Relaxed structures from a DFT study of a free-standing (001) film of 10 cation layers cut from rutile (P42/mnm) TiO2; 2×2 cell, with 4 × (O replaced by NH) on each face per 84 Å² cell

They can include metastable forms, forms that only their symmetry keeps from distorting, and reference structures, such as a clean host or a free molecule. Many lattices were held, and may come from another functional. Learned potentials proposed many of the starting structures, and made any amorphous part.

A film (8 H, 8 N, 72 O and 40 Ti atoms), relaxed in r2SCAN+rVV10:
128
Lattice="9.1678 0 0 0 9.1678 0 0 0 31.6" pbc="T T F"
H 0.344 0.095 6.984
H 8.84 4.481 6.984
H 0.744 1.552 7.659
H 8.416 3.034 7.665
N 0.176 0.719 7.766
N 9.002 3.856 7.765
O 5.786 5.779 8.952
O 1.521 6.072 9.048
O 7.662 7.664 9.047
O 3.397 7.956 8.951
O 6.484 1.026 9.149
O 2.698 3.542 9.149
Ti 8.401 0.092 9.279
Ti 0.781 4.477 9.279
Ti 4.314 4.666 9.415
Ti 4.868 9.069 9.414
Ti 6.864 6.462 10.208
Ti 2.319 7.274 10.208
O 8.364 5.274 10.392
O 0.819 8.461 10.392
N 3.95 0.998 10.51
N 5.232 3.568 10.51
O 3.661 5.651 10.731
O 5.522 8.084 10.73
O 8.319 1.139 10.799
Ti 6.548 2.108 10.779
Ti 2.635 2.459 10.779
O 0.863 3.428 10.799
O 6.146 5.882 11.994
O 3.037 7.852 11.994
Ti 0.186 0.042 12.096
O 1.619 1.34 12.055
O 7.563 3.227 12.055
Ti 8.996 4.525 12.096
O 1.266 5.938 12.067
O 7.916 7.796 12.067
O 5.971 1.293 12.249
O 3.212 3.273 12.249
Ti 4.747 4.621 12.182
Ti 4.436 9.113 12.182
Ti 2.176 6.743 13.364
Ti 7.007 6.991 13.364
O 8.38 0.967 13.538
O 0.803 3.6 13.538
O 3.723 5.547 13.535
O 5.459 8.187 13.535
O 3.702 0.864 13.632
O 5.48 3.703 13.632
O 8.243 5.444 13.599
O 0.941 8.291 13.599
Ti 7.016 2.24 13.675
Ti 2.166 2.327 13.675
Ti 4.581 4.638 15.044
O 1.402 5.934 14.991
O 7.781 7.8 14.991
Ti 4.602 9.096 15.043
O 1.396 1.392 15.117
O 6.038 1.353 15.057
O 3.145 3.213 15.057
O 7.786 3.174 15.117
O 5.959 5.994 15.065
O 3.223 7.74 15.066
Ti 9.135 4.644 15.152
Ti 0.049 9.09 15.152
Ti 6.866 6.833 16.416
Ti 2.317 6.9 16.417
O 3.707 0.89 16.484
O 5.476 3.676 16.484
O 8.281 5.494 16.512
O 0.902 8.24 16.513
O 8.271 0.889 16.597
Ti 6.895 2.239 16.578
Ti 2.289 2.326 16.579
O 0.913 3.677 16.597
O 3.656 5.436 16.564
O 5.527 8.298 16.563
Ti 4.576 0.097 17.942
Ti 4.608 4.468 17.942
O 6.017 5.963 17.947
O 3.166 7.77 17.947
O 1.445 1.357 18.021
O 7.74 3.209 18.021
O 1.316 5.991 18.038
O 7.867 7.742 18.038
O 5.898 1.49 18.056
O 3.286 3.076 18.056
Ti 9.057 0.091 18.213
Ti 0.128 4.473 18.214
O 3.596 5.489 19.328
Ti 6.969 6.754 19.346
Ti 2.214 6.979 19.346
O 5.588 8.245 19.327
O 8.253 1.021 19.513
O 0.932 3.545 19.514
O 3.654 0.662 19.567
Ti 2.324 2.103 19.562
Ti 6.863 2.461 19.561
O 5.531 3.903 19.567
O 8.177 5.317 19.601
O 1.007 8.417 19.601
O 5.756 1.405 20.797
O 3.429 3.159 20.798
Ti 4.415 4.957 20.817
Ti 4.77 8.775 20.818
O 1.21 5.922 20.857
O 7.974 7.812 20.857
N 5.863 6.265 21.064
N 3.32 7.47 21.064
O 1.594 1.475 21.214
O 7.591 3.09 21.213
Ti 8.787 4.608 21.373
Ti 0.397 9.125 21.374
Ti 2.209 6.591 22.162
Ti 6.975 7.143 22.162
Ti 6.769 1.471 22.342
Ti 2.414 3.094 22.343
O 3.337 4.981 22.461
O 5.847 8.753 22.461
O 8.376 0.763 22.553
O 0.807 3.802 22.553
O 8.077 5.666 22.625
O 1.106 8.066 22.625
N 3.024 2.129 23.849
N 6.158 2.442 23.845
H 5.342 3.035 23.945
H 3.85 1.552 23.959
H 2.385 1.95 24.616
H 6.795 2.618 24.614

A film (8 H, 8 N, 72 O and 40 Ti atoms), relaxed in r2SCAN+rVV10:
128
Lattice="9.1678 0 0 0 9.1678 0 0 0 33.7" pbc="T T F"
H 5.398 3.64 6.981
H 4.764 4.903 7.834
N 5.171 3.977 7.908
H 8.898 4.128 7.922
H 7.301 4.367 8.357
N 8.273 4.605 8.56
O 4.926 1.107 9.005
Ti 4.793 2.857 9.414
O 1.347 1.153 10.022
Ti 8.828 5.685 10.003
O 3.11 7.774 10.033
O 3.177 3.186 10.107
O 8.054 7.426 10.054
O 1.386 5.883 10.17
Ti 4.317 9.066 10.288
Ti 0.118 8.985 10.433
O 6.017 3.141 10.762
Ti 2.121 2.255 11.264
Ti 2.482 6.725 11.431
N 8.235 0.759 11.548
N 5.528 8.312 11.493
O 3.629 0.897 11.646
O 8.061 5.403 11.642
O 3.81 5.514 11.641
O 0.823 3.529 11.658
Ti 6.949 7.079 11.809
O 0.957 8.198 11.781
Ti 7.006 2.157 11.924
Ti 0.12 4.48 13.026
O 1.409 1.383 13.095
O 3.276 3.205 13.05
O 1.396 5.92 13.074
O 6.002 6 13.092
O 3.205 7.74 13.116
Ti 4.602 9.059 13.096
Ti 0.041 0.122 13.22
O 5.941 1.412 13.185
O 7.763 3.184 13.194
Ti 4.444 4.725 13.162
O 7.794 7.776 13.213
Ti 2.4 2.306 14.404
Ti 2.181 6.912 14.497
O 3.684 0.886 14.589
O 8.256 0.905 14.64
O 0.913 3.666 14.57
O 5.485 3.726 14.59
O 3.669 5.49 14.588
O 8.272 5.451 14.621
O 0.881 8.258 14.628
O 5.479 8.252 14.595
Ti 6.941 6.73 14.657
Ti 6.821 2.313 14.785
O 3.19 3.177 16.038
Ti 4.584 9.087 16.017
O 1.376 1.374 16.053
O 5.959 1.392 16.122
O 7.775 3.187 16.129
Ti 4.604 4.522 16.079
Ti 0.033 4.574 16.099
O 1.396 5.962 16.063
O 5.959 5.958 16.095
O 3.176 7.751 16.06
O 7.762 7.753 16.087
Ti 9.126 9.159 16.176
Ti 2.241 2.265 17.393
O 3.662 0.892 17.531
O 5.471 3.67 17.542
O 3.665 5.445 17.536
Ti 2.27 6.9 17.517
O 8.26 0.89 17.596
O 0.911 3.668 17.575
O 8.288 5.471 17.561
Ti 6.904 6.776 17.568
O 0.88 8.254 17.58
O 5.474 8.271 17.55
Ti 6.924 2.281 17.713
Ti 4.601 0.076 18.912
Ti 4.441 4.469 18.948
O 1.359 1.347 19.004
O 3.188 3.121 19.032
O 5.981 5.947 19.024
O 1.417 5.971 19.044
O 3.197 7.767 19.018
O 7.77 7.759 19.025
O 5.972 1.406 19.058
O 7.787 3.191 19.102
Ti 0.148 4.574 19.173
Ti 9.092 9.093 19.182
Ti 2.138 2.127 20.41
O 5.508 8.246 20.433
O 3.701 0.867 20.544
O 5.468 3.668 20.48
O 3.662 5.431 20.489
O 8.303 5.474 20.528
Ti 6.932 6.726 20.456
Ti 2.351 6.978 20.514
O 0.931 8.288 20.533
O 8.277 0.938 20.575
O 0.995 3.656 20.557
Ti 6.993 2.356 20.693
Ti 4.748 4.712 21.771
Ti 4.65 8.977 21.791
O 7.851 7.836 21.868
O 1.511 1.365 21.973
O 5.786 1.458 22.032
O 7.722 3.341 21.996
O 1.354 5.975 21.973
N 5.983 6.09 22.119
N 3.26 7.706 22.131
Ti 0.205 0.164 22.228
Ti 9.049 4.621 22.344
O 3.82 3.767 22.994
Ti 7.036 7.047 23.227
Ti 2.038 6.972 23.334
O 8.262 0.983 23.498
O 0.944 3.686 23.502
O 8.278 5.713 23.603
O 0.847 8.276 23.606
O 5.784 8.576 23.614
Ti 6.533 1.135 23.689
Ti 2.518 4.033 24.273
O 2.62 5.79 24.652
N 5.977 2.208 25.137
H 5.005 2.437 25.346
H 6.602 2.722 25.746
N 2.846 2.93 25.803
H 2.406 2.022 25.9
H 3.106 3.273 26.719

A film (8 H, 8 N, 72 O and 40 Ti atoms), relaxed in r2SCAN+rVV10:
128
Lattice="9.1678 0 0 0 9.1678 0 0 0 32.7" pbc="T T F"
H 4.476 4.272 6.999
H 0.074 4.93 7.048
H 3.026 3.849 7.676
H 1.534 5.333 7.712
N 3.846 4.439 7.776
N 0.707 4.756 7.821
O 5.815 1.134 8.961
O 7.651 3.056 9.092
O 6.056 6.103 9.075
O 8.004 7.91 9.058
O 1.001 1.871 9.162
O 3.518 7.267 9.198
Ti 0.081 3.801 9.327
Ti 4.452 5.399 9.286
Ti 9.06 0.256 9.478
Ti 4.662 8.869 9.458
Ti 6.473 2.207 10.231
Ti 7.266 6.839 10.291
O 5.285 3.751 10.412
O 8.451 5.357 10.446
N 3.601 0.678 10.54
N 1.051 8.616 10.588
O 8.059 0.939 10.776
Ti 2.065 1.87 10.781
O 1.14 3.684 10.834
O 3.448 5.429 10.845
O 5.638 8.228 10.782
Ti 2.424 7.19 10.863
O 5.888 1.558 12.046
Ti 4.531 4.341 12.042
O 7.871 7.625 12.03
O 3.223 2.958 12.079
O 5.977 5.848 12.085
O 1.338 6.191 12.087
Ti 4.642 0.161 12.224
O 7.825 3.312 12.166
Ti 0.041 4.707 12.165
O 1.27 1.391 12.321
O 3.272 7.795 12.287
Ti 9.101 9.052 12.295
Ti 6.771 6.762 13.382
Ti 7.003 2.395 13.466
O 8.179 0.863 13.618
O 5.442 3.656 13.612
O 0.984 3.793 13.596
O 3.606 5.39 13.578
O 8.3 5.521 13.638
O 5.56 8.308 13.586
O 3.709 0.895 13.667
Ti 2.252 2.409 13.681
O 0.872 8.275 13.689
Ti 2.289 6.8 13.755
Ti 4.604 4.631 15.012
O 5.953 5.985 15.023
Ti 4.663 0.025 15.09
O 1.363 1.435 15.095
O 5.987 1.398 15.137
O 3.185 3.185 15.141
O 7.788 3.206 15.06
O 3.21 7.741 15.099
O 7.774 7.788 15.13
Ti 9.089 4.632 15.208
O 1.378 5.991 15.157
Ti 9.127 9.144 15.216
O 5.489 3.704 16.53
O 3.671 5.474 16.549
Ti 6.869 6.898 16.471
O 3.659 0.884 16.55
O 8.277 0.932 16.623
Ti 2.255 2.324 16.551
Ti 6.876 2.271 16.555
O 0.89 3.688 16.606
O 8.249 5.482 16.595
O 0.898 8.297 16.612
O 5.471 8.266 16.592
Ti 2.281 6.942 16.661
Ti 4.522 4.522 17.908
Ti 4.606 0.153 17.993
O 5.968 1.432 18.039
O 5.967 5.953 18.031
O 7.763 7.775 18.022
O 1.369 1.372 18.077
O 3.195 3.134 18.054
O 7.787 3.208 18.107
O 1.4 5.986 18.071
O 3.191 7.788 18.08
Ti 0.098 4.547 18.227
Ti 9.06 9.123 18.218
Ti 6.909 6.735 19.426
O 5.511 8.267 19.447
Ti 2.15 2.156 19.49
O 5.457 3.676 19.482
O 3.646 5.446 19.49
O 3.713 0.877 19.575
O 8.262 0.947 19.597
Ti 6.997 2.4 19.633
O 0.992 3.672 19.6
O 8.295 5.489 19.557
Ti 2.325 6.967 19.58
O 0.917 8.295 19.555
Ti 4.72 4.719 20.76
Ti 4.674 8.961 20.844
O 7.847 7.845 20.885
O 1.51 1.36 21.007
O 5.772 1.465 21.03
O 7.697 3.346 21.006
O 1.342 5.985 21.022
N 5.951 6.11 21.111
N 3.246 7.72 21.17
Ti 0.191 0.147 21.255
Ti 9.003 4.621 21.379
O 3.755 3.751 21.947
Ti 7.008 7.053 22.224
Ti 2.035 6.98 22.382
O 8.265 0.995 22.506
O 0.903 3.692 22.536
O 8.233 5.714 22.631
O 0.832 8.276 22.646
O 5.771 8.605 22.61
Ti 6.534 1.179 22.669
Ti 2.499 4.022 23.268
O 2.627 5.775 23.672
N 5.964 2.243 24.118
H 4.991 2.484 24.311
H 6.583 2.715 24.765
N 2.853 2.903 24.78
H 2.429 1.985 24.864
H 3.105 3.238 25.701

A film (8 H, 8 N, 72 O and 40 Ti atoms), relaxed in r2SCAN+rVV10:
128
Lattice="9.1678 0 0 0 9.1678 0 0 0 32.7" pbc="T T F"
H 4.67 8.935 7.006
H 6.257 8.541 7.317
N 5.306 8.506 7.666
O 4.694 5.637 8.639
H 1.916 6.061 8.616
O 0.14 2.383 8.707
H 5.658 1.458 9.041
Ti 4.841 7.422 9.147
O 8.297 8.376 9.201
Ti 8.246 1.022 9.416
N 6.527 1.723 9.504
Ti 1.132 3.693 9.55
N 1.879 5.526 9.485
N 2.838 2.987 9.649
O 3.207 7.879 9.785
Ti 3.912 4.577 9.864
O 6.101 7.479 10.426
Ti 7.91 7.368 10.766
O 8.352 5.604 11.013
Ti 2.216 6.928 10.982
O 5.237 3.682 11.092
O 8.328 1.153 11.233
O 0.717 8.049 11.25
O 3.942 0.897 11.284
O 0.864 3.447 11.314
Ti 2.683 2.171 11.407
Ti 6.533 2.294 11.359
O 3.66 5.595 11.369
Ti 9.016 4.631 12.453
Ti 0.104 0.095 12.637
O 7.591 3.303 12.594
O 1.372 5.89 12.644
O 3.148 7.776 12.629
O 7.736 7.932 12.579
O 1.535 1.283 12.657
O 5.974 1.298 12.751
O 3.236 3.192 12.79
Ti 4.707 4.667 12.75
O 5.992 5.915 12.784
Ti 4.404 0.025 12.865
Ti 2.252 6.769 13.995
Ti 6.852 6.951 13.986
O 8.328 0.954 14.122
O 0.815 3.637 14.101
O 8.284 5.517 14.076
O 0.88 8.259 14.125
O 3.659 0.895 14.221
O 5.462 3.652 14.212
O 3.678 5.483 14.179
O 5.467 8.26 14.169
Ti 6.895 2.325 14.278
Ti 2.207 2.399 14.271
Ti 9.139 4.623 15.502
O 1.379 5.977 15.589
O 5.982 5.982 15.603
O 3.193 7.774 15.603
O 7.78 7.786 15.603
Ti 0.006 9.132 15.558
O 1.391 1.389 15.655
O 5.996 1.38 15.652
O 3.159 3.205 15.654
O 7.76 3.2 15.651
Ti 4.612 4.629 15.699
Ti 4.598 9.141 15.773
Ti 2.36 6.873 16.973
Ti 6.871 6.893 17.017
O 3.673 0.903 17.131
O 8.25 0.892 17.095
O 0.893 3.69 17.057
O 5.483 3.67 17.135
O 3.686 5.477 17.116
O 8.248 5.453 17.063
O 0.903 8.291 17.099
O 5.479 8.265 17.138
Ti 2.301 2.281 17.167
Ti 6.815 2.251 17.238
Ti 9.074 4.48 18.433
Ti 9.142 0.006 18.475
O 1.388 5.951 18.505
O 5.974 5.964 18.548
O 7.798 7.758 18.518
O 1.323 1.456 18.615
O 7.808 3.11 18.619
O 3.192 3.168 18.611
O 3.191 7.758 18.565
O 5.93 1.408 18.657
Ti 4.675 4.549 18.705
Ti 4.491 9.15 18.775
O 8.256 5.53 19.927
Ti 2.251 6.686 19.874
O 5.54 8.283 19.943
Ti 6.781 6.98 19.972
O 0.985 8.271 19.993
Ti 2.194 2.409 20.091
O 5.554 3.667 20.081
O 0.993 3.827 20.064
O 3.675 5.443 20.096
O 8.139 0.722 20.15
O 3.511 0.861 20.162
Ti 6.814 2.157 20.287
Ti 0.091 4.972 21.309
O 8.001 3.166 21.418
O 5.849 5.963 21.36
O 1.382 6.22 21.442
Ti 9.143 8.835 21.381
O 1.131 1.458 21.507
O 3.393 3.015 21.49
O 7.772 7.522 21.633
O 5.838 1.486 21.719
Ti 4.524 4.51 21.731
Ti 4.074 1.042 21.981
O 3.967 8.402 22.31
O 3.574 5.505 22.934
Ti 6.87 6.212 22.866
N 8.46 5.138 23.08
Ti 7.756 3.436 23.187
N 5.923 4.178 23.241
N 0.541 8.83 23.236
Ti 1.254 1.377 23.321
O 3.071 1.427 23.541
Ti 4.024 7.132 23.582
H 0.795 7.96 23.703
O 9.065 2.444 24.029
H 5.379 4.216 24.105
O 5.811 6.995 24.09
N 2.933 7.575 25.066
H 2.909 8.513 25.45
H 2.48 6.923 25.694

A film (8 H, 8 N, 72 O and 40 Ti atoms), relaxed in r2SCAN+rVV10:
128
Lattice="9.1678 0 0 0 9.1678 0 0 0 32.6" pbc="T T F"
H 4.79 9.13 7.002
H 5.186 7.535 7.262
N 5.213 8.473 7.645
H 7.673 2.663 8.61
O 8.092 9.056 8.608
O 2.195 4.437 8.683
H 3.146 8.068 8.968
Ti 6.31 8.91 9.128
O 5.387 5.438 9.169
Ti 3.567 5.488 9.392
N 8.224 2.689 9.47
Ti 0.884 3.452 9.526
N 2.87 7.217 9.458
N 1.59 1.744 9.618
Ti 9.157 0.687 9.817
O 5.867 1.374 9.776
O 6.251 7.643 10.403
Ti 6.366 5.831 10.738
Ti 6.806 2.359 10.993
O 8.132 5.389 10.995
O 0.898 8.508 11.045
O 5.706 3.864 11.234
O 3.444 5.427 11.196
O 3.68 0.632 11.255
O 8.153 0.916 11.343
O 1.13 3.716 11.291
Ti 2.306 7.222 11.301
Ti 2.409 1.895 11.376
Ti 9.094 4.705 12.43
O 5.978 1.439 12.614
O 3.297 3.043 12.626
O 7.86 3.206 12.642
O 5.812 6.01 12.565
O 1.294 6.162 12.556
Ti 4.525 4.449 12.674
O 3.291 7.771 12.715
Ti 9.075 9.029 12.675
Ti 4.572 0.188 12.834
O 1.393 1.341 12.761
O 7.838 7.747 12.751
Ti 6.979 2.348 14.048
Ti 6.793 6.881 13.956
O 8.266 0.893 14.143
O 5.494 3.695 14.117
O 0.951 3.768 14.078
O 3.628 5.414 14.107
O 8.237 5.465 14.051
O 5.506 8.29 14.139
O 3.703 0.928 14.194
Ti 2.191 2.386 14.23
Ti 2.298 6.781 14.164
O 0.934 8.288 14.167
Ti 9.112 4.596 15.49
O 1.384 1.428 15.617
O 5.994 1.397 15.622
O 3.204 3.189 15.63
O 7.782 3.192 15.589
O 1.38 5.998 15.603
O 5.967 5.975 15.575
O 3.212 7.745 15.577
O 7.786 7.762 15.574
Ti 0.022 9.13 15.562
Ti 4.66 0.015 15.736
Ti 4.631 4.599 15.672
O 0.904 3.696 17.03
O 8.263 5.461 17.04
Ti 2.39 6.88 17.048
Ti 6.908 6.912 16.974
O 3.667 0.89 17.098
O 8.266 0.896 17.079
Ti 2.342 2.299 17.128
Ti 6.809 2.266 17.104
O 5.499 3.68 17.096
O 3.7 5.474 17.081
O 0.922 8.295 17.088
O 5.49 8.263 17.105
Ti 9.078 4.453 18.414
Ti 0 0.052 18.453
O 1.416 5.95 18.522
O 5.987 5.956 18.514
O 7.802 7.766 18.51
O 5.945 1.405 18.605
O 1.35 1.465 18.575
O 7.806 3.126 18.569
O 3.211 3.194 18.582
O 3.197 7.746 18.556
Ti 4.662 4.57 18.711
Ti 4.509 9.164 18.742
O 8.26 5.532 19.929
Ti 2.268 6.66 19.928
Ti 6.765 6.959 19.9
O 5.506 8.239 19.912
O 0.971 3.804 20.03
O 1.039 8.281 20.005
O 8.227 0.796 20.075
O 3.504 0.871 20.091
Ti 2.225 2.424 20.07
O 5.592 3.688 20.06
O 3.728 5.475 20.084
Ti 6.82 2.147 20.187
Ti 0.037 4.912 21.302
Ti 0.089 8.968 21.344
O 3.431 3.005 21.436
O 7.995 3.164 21.418
O 1.37 6.137 21.449
O 1.193 1.494 21.526
O 5.975 5.971 21.48
O 7.791 7.725 21.508
O 5.841 1.377 21.571
Ti 4.66 4.416 21.795
Ti 4.081 1.026 21.933
O 3.827 8.387 22.208
Ti 7.057 6.614 22.795
O 3.69 5.474 22.937
O 5.751 3.693 23.085
N 8.285 5.189 23.053
Ti 7.609 3.462 23.153
N 0.53 8.856 23.247
Ti 1.213 1.427 23.381
Ti 4.066 7.133 23.503
N 3.108 1.492 23.644
H 1.068 8.047 23.583
O 8.971 2.484 23.966
O 5.856 7.175 24.013
H 3.534 2.307 24.095
N 2.92 7.535 24.955
H 2.871 8.483 25.312
H 2.497 6.879 25.598

A film (8 H, 8 N, 72 O and 40 Ti atoms), relaxed in r2SCAN+rVV10:
128
Lattice="9.1678 0 0 0 9.1678 0 0 0 32.6" pbc="T T F"
H 4.777 4.539 6.983
H 5.17 2.946 7.268
N 5.199 3.89 7.635
O 8.078 4.465 8.588
H 7.675 7.255 8.555
O 2.212 9.014 8.639
H 3.121 3.49 8.954
O 5.386 0.893 9.143
Ti 6.293 4.34 9.115
Ti 3.569 0.915 9.357
N 2.845 2.629 9.424
N 8.223 7.289 9.416
Ti 0.89 8.035 9.47
N 1.592 6.326 9.57
O 5.861 5.986 9.729
Ti 9.155 5.263 9.783
O 6.216 3.094 10.412
Ti 6.358 1.276 10.726
Ti 6.814 6.978 10.93
O 8.128 0.834 10.956
O 0.888 3.923 11.004
O 3.441 0.85 11.165
O 3.688 5.212 11.199
O 1.124 8.311 11.235
O 5.704 8.465 11.189
Ti 2.291 2.625 11.276
O 8.147 5.507 11.297
Ti 2.427 6.48 11.312
Ti 9.111 0.152 12.37
O 1.279 1.576 12.517
O 5.818 1.425 12.55
Ti 9.068 4.441 12.637
O 5.972 6.03 12.562
O 3.298 7.627 12.575
O 7.86 7.8 12.585
Ti 4.515 9.06 12.64
O 3.284 3.196 12.675
O 7.832 3.163 12.728
O 1.395 5.928 12.696
Ti 4.575 4.764 12.78
O 8.231 0.883 14.018
Ti 6.801 2.323 13.968
Ti 6.986 6.916 13.957
O 0.943 8.358 14.028
O 3.624 0.842 14.06
O 0.931 3.706 14.121
O 5.499 3.706 14.092
O 3.702 5.502 14.146
O 8.265 5.482 14.091
Ti 2.161 6.97 14.142
O 5.495 8.289 14.081
Ti 2.324 2.237 14.176
Ti 9.119 0.052 15.429
Ti 9.149 4.501 15.539
O 7.8 7.779 15.528
Ti 4.669 0.002 15.623
O 1.374 1.41 15.566
O 5.96 1.398 15.57
O 3.213 3.162 15.563
O 7.763 3.166 15.566
O 1.381 6.024 15.56
O 5.993 5.98 15.551
O 3.205 7.775 15.552
Ti 4.635 4.615 15.679
O 3.665 0.891 17.042
O 8.26 0.887 17.005
O 0.916 3.699 17.018
O 3.694 5.47 17.043
O 8.258 5.454 17.036
Ti 2.377 6.881 16.988
Ti 6.865 6.883 16.968
O 0.922 8.301 17.021
O 5.488 8.279 17.04
Ti 2.363 2.275 17.096
Ti 6.863 2.263 17.054
O 5.508 3.678 17.078
Ti 9.054 4.478 18.42
Ti 0.026 9.138 18.374
O 1.334 1.463 18.538
O 7.822 3.103 18.545
O 3.21 3.172 18.535
O 1.418 5.966 18.468
O 5.98 5.977 18.485
O 3.217 7.758 18.509
O 7.81 7.765 18.454
O 5.95 1.413 18.563
Ti 4.545 0.03 18.664
Ti 4.7 4.54 18.667
Ti 2.289 6.703 19.842
O 8.272 5.535 19.877
Ti 6.785 7.007 19.919
O 1.002 8.279 19.917
O 5.548 8.292 19.864
Ti 2.194 2.395 20.017
O 5.571 3.673 20.017
O 1.014 3.838 20.017
O 3.688 5.44 20.039
O 8.147 0.721 20.095
O 3.53 0.872 20.062
Ti 6.845 2.129 20.175
O 8.011 3.169 21.344
Ti 0.115 4.985 21.266
O 5.859 5.963 21.295
Ti 9.156 8.837 21.309
O 1.151 1.452 21.427
O 3.409 3.005 21.416
O 1.393 6.249 21.398
O 5.847 1.477 21.623
O 7.78 7.526 21.57
Ti 4.542 4.491 21.674
Ti 4.092 1.033 21.882
O 3.951 8.382 22.196
Ti 6.877 6.209 22.8
O 3.584 5.489 22.868
N 8.472 5.137 23.019
Ti 7.771 3.427 23.107
Ti 1.28 1.375 23.246
N 5.937 4.171 23.176
N 0.552 8.835 23.164
O 3.095 1.41 23.458
Ti 4.025 7.131 23.486
H 0.834 7.964 23.616
O 9.094 2.447 23.946
H 5.4 4.212 24.044
O 5.81 7.002 24.009
N 2.933 7.585 24.967
H 2.906 8.529 25.334
H 2.505 6.938 25.617
